Relaxed structures: amorphous Ge45Ga17Se26Te12

A learned potential made each cell by melting and quenching, and DFT then relaxed it at 0 K.

A cell of the glass, with its volume free (Ga16Ge44Se25Te12), relaxed in r2SCAN+rVV10:
97
Lattice="13.6443 0 0 0 13.6443 0 0 0 13.6443" pbc="T T T"
Ga 8.077 2.999 0.072
Ge 6.178 10.722 0.432
Se 8.393 7.209 0.515
Se 4.322 6.841 0.591
Se 9.951 11.084 0.56
Ge 2.545 4.567 1.042
Ge 2.602 8.524 0.956
Se 0.212 11.366 0.999
Ge 3.704 10.85 1.149
Se 10.918 1.515 1.287
Se 11.891 5.496 1.438
Ge 4.745 3.334 1.46
Ge 6.712 13.018 1.476
Ge 4.663 0.838 1.689
Te 0.95 2.186 1.843
Ge 7.03 8.771 1.84
Ga 11.664 11.511 2.171
Ge 8.401 3.849 2.334
Ge 12.207 3.157 2.431
Ge 9.596 6.025 2.364
Se 11.858 8.963 2.547
Ge 5.609 6.919 2.699
Ge 6.194 4.43 3.238
Se 1.465 5.481 3.216
Ge 1.965 7.862 3.242
Ge 2.968 11.746 3.524
Te 8.362 13.147 3.482
Se 8.282 9.626 3.68
Ge 3.726 0.423 3.92
Ge 10.018 8.071 3.938
Ga 8.586 2.034 4.079
Ga 0.097 9.053 4.101
Ge 12.357 12.531 4.294
Ge 1.624 1.768 4.431
Ge 4.105 7.986 4.366
Ge 11.007 2.62 4.624
Ge 0.8 11.271 4.702
Te 4.785 10.498 5.001
Ge 12.933 1.135 5.217
Ga 1.844 4.106 5.243
Ge 6.676 2.963 5.347
Ge 5.573 0.667 5.634
Se 12.989 7.47 5.758
Te 10.375 4.884 5.878
Se 10.896 11.377 5.875
Se 4.092 4.407 6.158
Ga 10.94 8.788 6.164
Ge 4.592 6.737 6.401
Te 7.201 6.827 6.398
Se 1.049 10.912 7.093
Te 3.341 0.581 7.293
Ge 7.908 4.11 7.356
Ga 1.018 7.221 7.51
Ga 4.085 11.695 7.508
Te 0.682 4.544 7.652
Ga 12.484 11.706 7.726
Te 6.89 11.88 7.651
Te 13.151 0.722 7.867
Se 9.082 1.465 7.857
Ga 11.716 4.555 8.132
Ge 3.33 7.652 8.22
Ge 10.171 8.669 8.478
Ge 3.451 3.109 8.614
Ge 7.762 8.067 8.702
Ge 11.161 2.216 8.817
Ge 4.054 9.82 9.114
Se 5.785 3.502 9.194
Ge 11.453 6.78 9.4
Se 13.523 8.113 9.423
Ga 8.024 13.542 9.396
Ge 6.479 9.993 9.485
Ge 11.119 10.786 9.534
Se 3.274 6.289 10.275
Se 7.506 6.448 10.433
Ge 9.299 11.926 10.646
Ga 1.769 7.98 11.104
Se 2.858 10.117 11.146
Te 2.668 1.953 11.182
Ga 5.249 2.403 11.24
Se 12.944 10.886 11.156
Se 6.447 0.282 11.328
Ge 11.554 2.197 11.263
Se 13.165 4.107 11.475
Te 9.471 3.821 11.59
Ge 7.623 10.37 11.669
Se 11.099 7.422 11.763
Ga 8.638 8.089 11.794
Ga 2.082 4.532 12.031
Ge 0.499 12.785 12.59
Ga 11.415 5.208 12.701
Ge 9.937 12.972 12.707
Ge 12.028 0.547 13.028
Se 5.879 3.993 12.983
Se 0.765 7.602 13.242
Ge 7.901 0.587 13.334
Ge 12.39 9.622 13.264
Te 3.363 13.14 13.408

A cell of the glass, with its volume free (Ga18Ge46Se27Te12), relaxed in r2SCAN+rVV10:
103
Lattice="13.8852 0 0 0 13.8852 0 0 0 13.8852" pbc="T T T"
Ge 2.27 11.212 0.043
Ga 3.286 4.991 0.079
Te 7.442 6.122 0.139
Ge 3.198 1.243 0.264
Ge 12.407 5.436 0.346
Ge 12.122 11.213 0.274
Ge 0.048 0.785 0.646
Te 3.941 7.352 0.886
Ge 8.792 8.292 0.929
Se 4.347 3.163 1.448
Ge 7.656 2.487 1.6
Ge 12.668 9.166 1.551
Ga 1.397 9.314 1.818
Se 6.749 0.351 2.028
Se 5.363 10.595 2.011
Se 1.938 0.337 2.126
Ga 12.052 0.872 2.207
Se 11.258 12.398 2.344
Ge 7.603 4.885 2.488
Se 9.971 2.253 2.557
Ge 11.801 5.992 2.638
Ge 6.994 8.983 2.59
Ge 10.57 8.135 2.657
Se 0.705 3.668 3.076
Ge 9.955 4.579 3.383
Ga 3.137 3.611 3.49
Ge 6.26 6.642 3.767
Te 2.022 7.346 3.959
Te 1.512 11.336 4.035
Ge 13.768 5.792 4.171
Ga 12.975 12.344 4.223
Ga 6.861 0.473 4.409
Ge 4.04 5.679 4.399
Se 8.249 10.4 4.364
Se 12.617 0.881 4.611
Ge 9.524 8.311 4.935
Se 5.039 12.813 4.892
Se 6.612 2.788 4.994
Se 3.044 1.711 5.074
Ga 0.677 2.233 5.054
Se 13.012 8.421 5.092
Te 9.11 13.6 5.619
Ge 7.823 6.637 5.682
Ge 9.469 4.75 5.812
Ga 6.272 10.886 5.783
Te 4.807 8.835 6.163
Ge 0.434 10.153 6.161
Ge 8.618 2.411 6.353
Se 12.475 11.662 6.468
Ga 13.543 5.522 6.587
Ge 3.742 5.449 6.837
Ge 11.22 8.49 6.792
Ga 3.605 3.005 7.094
Se 13.804 3.08 7.218
Se 11.158 5.887 7.218
Ga 4.654 13.354 7.25
Se 2.321 13.079 7.535
Ge 1.599 6.602 7.62
Ge 6.803 7.857 7.644
Ga 8.417 12.659 8.073
Ga 1.173 8.985 8.236
Se 9.642 10.565 8.205
Se 6.203 11.681 8.152
Se 5.17 1.597 8.385
Ge 7.524 2.149 8.539
Te 11.057 1.263 8.565
Ge 5.416 6.057 8.569
Ge 1.854 2.885 8.819
Te 7.642 4.678 9.043
Se 12.87 8.871 9.528
Ge 1.886 5.268 9.607
Ge 7.885 9.288 9.588
Ge 8.883 0.465 9.743
Se 2.835 10.017 9.746
Ge 11.622 11.302 9.683
Ga 2.532 12.455 9.808
Ga 12.246 2.435 10.543
Se 11.997 4.888 10.596
Ge 3.982 6.073 10.635
Se 9.337 7.486 10.636
Ge 0.684 1.798 10.739
Te 0.133 13.055 10.801
Se 4.309 13.54 10.917
Ge 0.33 5.685 11.343
Ge 13.858 8.119 11.641
Se 4.508 4.24 12.02
Ge 8.519 4.762 11.988
Ge 2.038 9.511 12.032
Te 6.094 9.454 12.008
Ga 9.055 0.654 12.186
Ge 10.548 11.021 12.194
Ge 3.952 8.016 12.271
Ge 10.006 8.652 12.628
Se 11.245 1.655 12.689
Ga 10.818 4.202 12.819
Te 7.252 2.414 12.879
Ge 1.208 2.346 13.051
Ge 4.054 12.92 13.204
Ge 12.209 7.802 13.429
Ge 0.223 12.486 13.432
Ge 0.834 4.752 13.551
Te 8.636 12.307 13.562
Ga 5.992 11.483 13.7

A cell of the glass, with its volume free (Ga16Ge44Se25Te12), relaxed in r2SCAN+rVV10:
97
Lattice="13.698 0 0 0 13.698 0 0 0 13.698" pbc="T T T"
Se 0.513 9.009 0.028
Se 1.193 2.13 0.064
Ge 10.17 9.484 0.105
Ga 1.153 11.44 0.237
Ge 12.001 7.888 0.818
Ge 3.383 11.198 1.137
Ge 3.272 3.823 1.373
Ga 1.273 5.414 1.721
Se 6.785 12.498 1.69
Ge 11.994 0.754 1.844
Ge 9.812 13.359 1.834
Ge 5.262 7.803 1.874
Ge 13.533 12.579 1.93
Ge 1.315 7.933 2.146
Ge 6.846 2.206 2.18
Ge 9.934 10.888 2.191
Ge 4.818 5.461 2.474
Ge 3.378 9.189 2.512
Ge 4.543 12.9 2.548
Se 7.142 4.608 2.691
Ge 4.462 1.739 2.844
Ge 10.424 5.031 2.759
Ge 12.225 10.865 3.13
Ga 11.235 7.343 3.368
Ge 8.626 1.043 3.504
Se 7.094 8.039 3.459
Te 13.168 4.703 3.685
Ge 13.235 8.671 3.711
Se 1.47 13.027 3.673
Ge 12.463 2.133 3.771
Ge 8.402 10.163 4.086
Ge 10.255 2.357 4.782
Se 4.26 5.763 4.838
Ge 4.611 11.901 4.849
Ge 13.655 0.47 5.091
Ge 5.73 1.977 5.08
Se 9.649 4.652 5.126
Te 3.547 9.484 5.098
Ge 6.693 4.497 5.242
Se 9.802 8.427 5.319
Te 11.72 12.265 5.315
Ge 7.439 0.225 5.555
Ge 5.714 7.741 5.626
Ge 6.887 11.529 5.598
Se 0.205 8.706 6.062
Te 3.409 1.944 6.44
Ga 3.585 12.932 6.859
Ga 11.614 8.31 7.033
Ga 13.375 10.951 6.959
Ge 9.854 1.814 7.151
Ge 0.557 1.149 7.395
Te 0.122 4.597 7.63
Ge 6.852 10.42 7.88
Se 1.363 12.444 7.877
Ge 9.68 4.287 8.008
Ge 11.567 5.929 7.959
Te 7.848 6.189 7.972
Ge 7.995 0.337 8.052
Se 11.814 0.794 8.247
Se 9.041 11.701 8.266
Te 3.719 5.717 8.568
Ga 3.722 3.081 8.844
Te 12.072 10.007 8.951
Te 4.998 12.278 9.051
Se 2.424 9.129 9.366
Te 6.071 2.355 9.647
Ge 6.183 5.331 9.868
Se 1.854 2.047 10.057
Ga 11.721 2.281 10.214
Ge 0.048 3.752 10.151
Se 9.514 3.333 10.36
Te 11.804 6.879 10.501
Se 8.067 8.984 10.491
Ge 2.703 7.171 10.714
Ga 3.367 10.836 10.747
Ga 9.101 11.113 10.673
Ge 0.481 5.894 11.324
Se 7.837 13.11 11.471
Ge 5.044 6.833 11.645
Se 1.351 12.26 11.587
Ga 10.236 5.19 11.769
Se 11.5 0.513 11.85
Ga 2.226 0.758 12.157
Ga 5.627 2.757 12.18
Se 10.993 11.002 12.191
Se 4.208 4.69 12.713
Ge 8.192 8.404 12.782
Ge 4.659 10.568 12.82
Se 4.486 0.789 13.047
Se 8.347 6.031 12.963
Ga 6.079 12.487 13.046
Ga 9.319 0.287 13.174
Ge 5.813 8.488 13.323
Ga 12.555 1.865 13.523
Te 7.953 2.616 13.494
Se 11.556 4.126 13.547
Ge 13.286 5.832 13.654

A cell of the glass, with its volume free (Ga18Ge46Se27Te12), relaxed in r2SCAN+rVV10:
103
Lattice="13.8428 0 0 0 13.8428 0 0 0 13.8428" pbc="T T T"
Se 7.229 5.367 0.234
Ge 13.501 8.737 0.302
Te 4.494 9.473 0.283
Ga 11.834 1.851 0.436
Ga 4.591 6.509 0.593
Se 0.674 10.992 0.864
Te 2.089 5.452 1.003
Ga 9.19 6.585 1.218
Ge 3.694 13.003 1.258
Ga 6.202 13.501 1.289
Se 7.886 8.662 1.409
Ge 8.095 3.509 1.507
Se 4.078 2.868 1.85
Te 10.667 11.926 1.808
Ge 6.32 1.945 2.231
Ge 2.914 10.731 2.18
Te 11.993 8.509 2.483
Ge 6.024 7.298 2.732
Ge 12.967 10.985 2.783
Ge 12.072 1.68 2.865
Ga 8.713 10.426 2.918
Ge 3.021 0.733 2.986
Ge 9.378 4.949 3.096
Se 2.215 7.854 3.24
Se 6.924 12.092 3.209
Ge 0.486 0.699 3.518
Se 13.367 4.852 3.522
Ge 10.491 13.816 3.674
Ga 0.002 7.2 3.877
Ge 11.216 3.623 4.272
Se 5.409 9.206 4.331
Ga 8.137 0.014 4.459
Se 6.714 1.981 4.567
Ge 0.119 12.269 4.64
Te 7.412 5.705 4.676
Se 9.402 9.546 4.982
Ge 4.14 13.539 5.059
Te 3.425 4.67 5.186
Ge 2.47 11.416 5.248
Ge 3.03 8.757 5.353
Ga 0.854 4.183 5.508
Ga 7.42 8.316 5.518
Ge 11.702 12.865 5.623
Ge 0.681 1.776 5.712
Te 13.669 8.135 6.332
Ge 2.8 1.097 6.652
Ge 10.78 2.885 6.703
Ge 12.454 1.079 6.767
Se 6.474 11.9 6.808
Ge 3.986 6.758 6.878
Ge 8.149 13.636 6.912
Ge 4.322 2.995 7.175
Ge 13.827 5.621 7.296
Se 10.394 6.88 7.35
Ge 1.83 11.447 7.634
Ge 10.283 12.558 7.748
Ga 8.619 2.111 7.826
Se 6.727 8.215 7.794
Ga 11.566 4.83 8.035
Ga 11.712 9.029 8.241
Se 9.522 10.239 8.257
Te 7.09 4.266 8.352
Ge 13.338 11.107 8.44
Ga 8.327 6.593 8.529
Ge 2.298 13.644 8.634
Se 3.44 9.908 8.655
Ge 12.451 13.477 8.738
Te 2.01 6.297 8.824
Ga 5.439 11.376 8.858
Ge 2.931 3.771 9.241
Se 0.499 3.004 9.387
Se 4.544 13.533 9.646
Ge 0.441 0.679 10.101
Se 9.278 1.239 10.113
Se 12.438 7.923 10.43
Se 11.225 4.322 10.533
Ga 8.838 9.738 10.545
Se 6.436 10.141 10.756
Se 8.532 7.298 10.921
Ga 2.717 10.375 10.979
Te 0.165 11.293 11.041
Ge 6.931 4.445 11.144
Ge 7.203 0.109 11.249
Ge 9.134 3.272 11.407
Ge 0.391 4.66 11.53
Te 4.535 6.548 11.519
Ga 10.728 6.499 11.453
Ge 3.918 12.395 11.734
Ge 2.965 4.354 11.762
Se 5.988 2.229 11.865
Ge 12.224 9.632 12.146
Ge 2.809 8.377 12.341
Se 10.102 10.697 12.316
Ge 0.514 0.711 12.553
Ge 6.037 11.572 12.838
Ge 0.914 6.897 13.022
Ge 2.854 0.218 13.101
Ga 3.853 2.478 13.15
Se 12.363 13.53 13.275
Se 0.092 2.936 13.433
Te 8.503 13.756 13.607
Ge 9.551 2.407 13.694
Se 11.202 6.301 13.767

A cell of the glass, with its volume free (Ga16Ge44Se25Te12), relaxed in r2SCAN+rVV10:
97
Lattice="13.6598 0 0 0 13.6598 0 0 0 13.6598" pbc="T T T"
Ge 12.854 0.009 0.037
Ga 6.842 2.848 0.163
Te 0.808 4.565 0.193
Ge 4.475 1.907 0.302
Ga 9.373 9.509 0.435
Ge 4.882 5.631 0.451
Ge 7.16 12.455 0.608
Ge 8.426 0.933 0.729
Ge 1.009 7.189 0.796
Te 4.276 9.796 0.937
Se 10.337 7.433 0.998
Ga 6.141 7.742 1.09
Ge 10.875 0.763 1.288
Ge 2.307 2.719 1.37
Se 7.722 4.682 1.43
Ga 12.447 8.071 1.837
Te 4.813 13.362 1.811
Se 11.748 2.933 1.916
Te 1.019 0.359 1.998
Se 12.628 10.609 2.048
Te 8.506 11.067 2.48
Ga 10.868 12.291 2.624
Ge 3.955 5.772 2.747
Se 2.179 7.471 3.034
Ge 8.234 1.342 3.235
Te 7.427 7.756 3.396
Ge 3.01 3.653 3.498
Ge 8.694 3.734 3.5
Ge 5.97 0.718 3.935
Se 12.2 7.011 4.01
Ge 12.378 2.886 4.245
Ge 5.521 6.401 4.494
Te 4.702 10.168 4.518
Ga 13.35 0.655 4.574
Ge 4.953 2.779 4.732
Ge 0.92 3.972 4.732
Ge 0.718 6.415 4.707
Ge 6.809 4.385 4.888
Se 11.392 12.73 4.997
Ge 10.535 4.342 5.245
Ge 9.292 0.348 5.262
Se 9.422 9.341 5.415
Te 0.004 10.323 5.397
Ga 5.601 12.491 5.381
Ge 1.454 0.495 6.412
Ge 7.741 12.605 6.623
Se 10.192 2.198 6.683
Ge 4.479 7.028 6.67
Ge 2.008 7.293 6.656
Ge 11.384 9.677 6.708
Ge 1.77 2.929 6.815
Ge 3.717 13.079 6.834
Ge 5.477 9.283 6.871
Ge 4.202 3.069 7.043
Ge 7.533 4.678 7.243
Ge 1.685 9.653 7.243
Ga 7.959 9.089 7.425
Te 11.607 7.079 7.51
Ge 3.784 10.823 7.858
Ge 5.219 5.101 8.03
Ge 8.835 6.769 7.973
Se 13.553 0.118 8.224
Ge 4.741 1.064 8.325
Ge 7.151 0.565 8.4
Ge 8.441 2.686 8.354
Ga 8.7 11.156 8.399
Se 11.085 11.247 8.448
Ga 1.073 3.948 8.896
Se 1.562 6.349 8.854
Se 0.293 9.916 9.195
Se 12.317 3.949 9.374
Ga 13.252 7.629 9.573
Se 10.75 0.36 9.902
Se 7.5 12.506 10.171
Ge 1.237 13.553 10.172
Ge 3.339 1.234 10.278
Se 3.964 10.821 10.257
Se 9.052 6.259 10.384
Ga 8.704 3.82 10.515
Ge 4.721 5.023 10.472
Ga 1.672 11.182 10.83
Ga 11.832 2.141 10.941
Se 2.689 3.549 10.889
Te 4.288 7.58 10.932
Ga 11.344 5.513 11.089
Se 6.437 3.33 11.337
Se 12.659 7.308 11.819
Ge 9.329 13.367 11.76
Se 0.274 1.375 11.985
Te 10.497 10.795 12.073
Se 4.161 0.213 12.258
Te 10.376 3.568 12.608
Ge 6.001 10.738 12.607
Se 7.47 8.682 12.86
Se 1.198 10.283 12.929
Ga 12.768 11.269 13.358
Ge 3.401 7.525 13.458

A cell of the glass, with its volume free (Ga18Ge46Se27Te12), relaxed in r2SCAN+rVV10:
103
Lattice="13.8535 0 0 0 13.8535 0 0 0 13.8535" pbc="T T T"
Se 10.032 1.666 0.024
Se 10.905 10.583 0.268
Ge 7.87 2.752 0.572
Ga 13.239 6.717 1.143
Ge 9.577 6.992 1.249
Se 12.265 4.434 1.269
Ge 7.863 5.142 1.256
Te 2.02 2.112 1.428
Se 5.434 5.412 1.383
Se 12.599 13.252 1.516
Ga 6.635 0.829 1.774
Se 1.726 6.283 1.769
Se 8.38 12.849 1.93
Ga 10.464 0.306 2
Se 1.099 10.063 2.185
Ga 12.447 10.103 2.161
Ge 2.105 12.386 2.193
Ga 0.654 4.113 2.278
Ga 5.393 7.901 2.344
Te 7.972 8.613 2.695
Se 12.082 7.822 2.838
Te 4.481 11.83 3.373
Ge 4.785 0.783 3.504
Se 8.19 4.594 3.568
Ge 0.163 13.684 3.576
Se 10.331 1.84 3.903
Ge 11.109 10.977 4.06
Ga 8.919 12.043 4.196
Se 13.759 4.346 4.568
Ga 8.203 6.751 4.579
Ge 12.85 1.906 4.712
Se 4.609 7.813 4.736
Te 4.079 3.976 4.895
Se 12.458 12.569 5.251
Ge 9.314 0.265 5.466
Te 6.644 1.127 5.514
Se 7.16 10.906 5.531
Se 10.455 7.122 5.605
Te 1.087 7.731 5.571
Ga 1.923 5.084 5.813
Se 2.186 13.652 5.826
Ge 10.698 9.496 6.014
Ge 3.662 11.716 6.001
Ge 6.411 7.006 6.192
Ga 3.224 9.165 6.414
Te 9.523 3.9 6.602
Ga 5.835 12.738 6.759
Ge 5.521 4.789 6.929
Ge 8.63 9.987 7.266
Te 12.831 1.962 7.441
Ge 10.297 0.934 7.673
Ge 12.378 9.531 7.755
Ga 0.794 13.809 7.812
Ge 10.303 6.069 7.865
Ge 13.76 7.58 7.951
Se 1.739 4.507 8.147
Ge 7.495 3.948 8.236
Ge 12.668 5.383 8.159
Ge 7.072 8.275 8.21
Ge 13.378 11.694 8.282
Ge 3.849 5.566 8.576
Ge 3.567 8.02 8.632
Se 8.855 11.878 8.718
Ge 11.155 12.796 8.882
Ge 8.3 1.637 9.043
Ge 6.519 13.763 8.988
Ge 8.188 6.232 9.225
Se 3.038 11.717 9.284
Te 4.457 1.617 9.516
Ge 1.418 8.219 9.774
Ga 2.126 0.3 9.86
Ge 5.434 8.777 9.978
Te 10.998 9.413 10.07
Ge 0.953 10.629 10.094
Ge 12.408 5.655 10.632
Ge 4.884 11.043 10.733
Se 4.617 5.314 10.837
Se 11.452 3.486 11.08
Te 1.247 3.166 11.218
Se 11.176 13.41 11.209
Ga 6.723 12.619 11.33
Ge 8.551 0.658 11.408
Ge 10.489 7.149 11.394
Ge 0.725 6.612 11.605
Ge 8.243 6.06 11.687
Se 7.32 2.953 12.047
Ga 6.577 7.925 11.995
Ga 11.954 11.198 11.989
Ga 5.022 2.125 12.075
Ge 1.446 13.512 12.147
Ge 0.483 11.271 12.376
Ge 3.38 3.921 12.501
Te 7.652 10.303 12.743
Se 13.194 8.044 13.037
Se 4.031 10.596 12.993
Ge 0.408 1.606 13.248
Ge 9.672 8.605 13.217
Ga 12.134 2.865 13.26
Ge 2.687 6.218 13.298
Se 5.433 0.061 13.356
Ge 1.566 9.349 13.591
Ge 3.203 12.752 13.69
Ge 4.854 7.412 13.813
